Relaxed crystal structures

Na2US3 (C2/m), relaxed in r2SCAN+rVV10:
{"group": "C2/m", "cell": {"a": 6.954, "b": 12.035, "c": 6.923, "beta": 109.66}, "sites": [["Na", "2a", 0, 0, 0], ["Na", "2d", 0, 0.5, 0.5], ["Na", "4g", 0, 0.3405, 0], ["U", "4h", 0, 0.1673, 0.5], ["S", "4i", 0.2238, 0, 0.7321], ["S", "8j", 0.245, 0.1772, 0.2688]]}

NaPt2S3 (R-3m), relaxed in r2SCAN+rVV10:
{"group": "R-3m", "cell": {"a": 7.033, "c": 16.876}, "sites": [["Pt", "3a", 0, 0, 0], ["Pt", "9e", 0.5, 0, 0], ["S", "18h", 0.1701, -0.1701, 0.0707], ["Na", "6c", 0, 0, 0.1964]]}

KNi2S3 (R-3m), relaxed in r2SCAN+rVV10:
{"group": "R-3m", "cell": {"a": 6.568, "c": 19.01}, "sites": [["Ni", "3a", 0, 0, 0], ["Ni", "9e", 0.5, 0, 0], ["S", "18h", 0.171, -0.171, 0.0597], ["K", "6c", 0, 0, 0.1943]]}

Ni2TiS3 (P63/mmc), relaxed in r2SCAN+rVV10:
{"group": "P6_3/mmc", "cell": {"a": 3.422, "c": 16.797}, "sites": [["Ti", "2a", 0, 0, 0], ["Ni", "4e", 0, 0, 0.1704], ["S", "4f", "1/3", "2/3", 0.0892], ["S", "2d", "1/3", "2/3", 0.75]]}

Ni2MnS3 (P63/mmc), relaxed in r2SCAN+rVV10:
{"group": "P6_3/mmc", "cell": {"a": 3.488, "c": 16.774}, "sites": [["Mn", "2a", 0, 0, 0], ["Ni", "4e", 0, 0, 0.1702], ["S", "4f", "1/3", "2/3", 0.091], ["S", "2d", "1/3", "2/3", 0.75]]}

Ni2MnS3 (P-3m1), relaxed in r2SCAN+rVV10:
{"group": "P-3m1", "cell": {"a": 3.582, "c": 8.393}, "sites": [["S", "1a", 0, 0, 0], ["Ni", "2d", "1/3", "2/3", 0.0914], ["S", "2d", "1/3", "2/3", 0.3473], ["Mn", "1b", 0, 0, 0.5]]}

Ni2TiS3 (P-3m1), relaxed in r2SCAN+rVV10:
{"group": "P-3m1", "cell": {"a": 3.53, "c": 8.699}, "sites": [["S", "1a", 0, 0, 0], ["Ni", "2d", "1/3", "2/3", 0.0896], ["S", "2d", "1/3", "2/3", 0.3409], ["Ti", "1b", 0, 0, 0.5]]}

KNi2S3 (R-3m), relaxed in r2SCAN:
{"group": "R-3m", "cell": {"a": 6.598, "c": 19.33}, "sites": [["Ni", "3a", 0, 0, 0], ["Ni", "9e", 0.5, 0, 0], ["S", "18h", 0.171, -0.171, 0.0584], ["K", "6c", 0, 0, 0.1936]]}
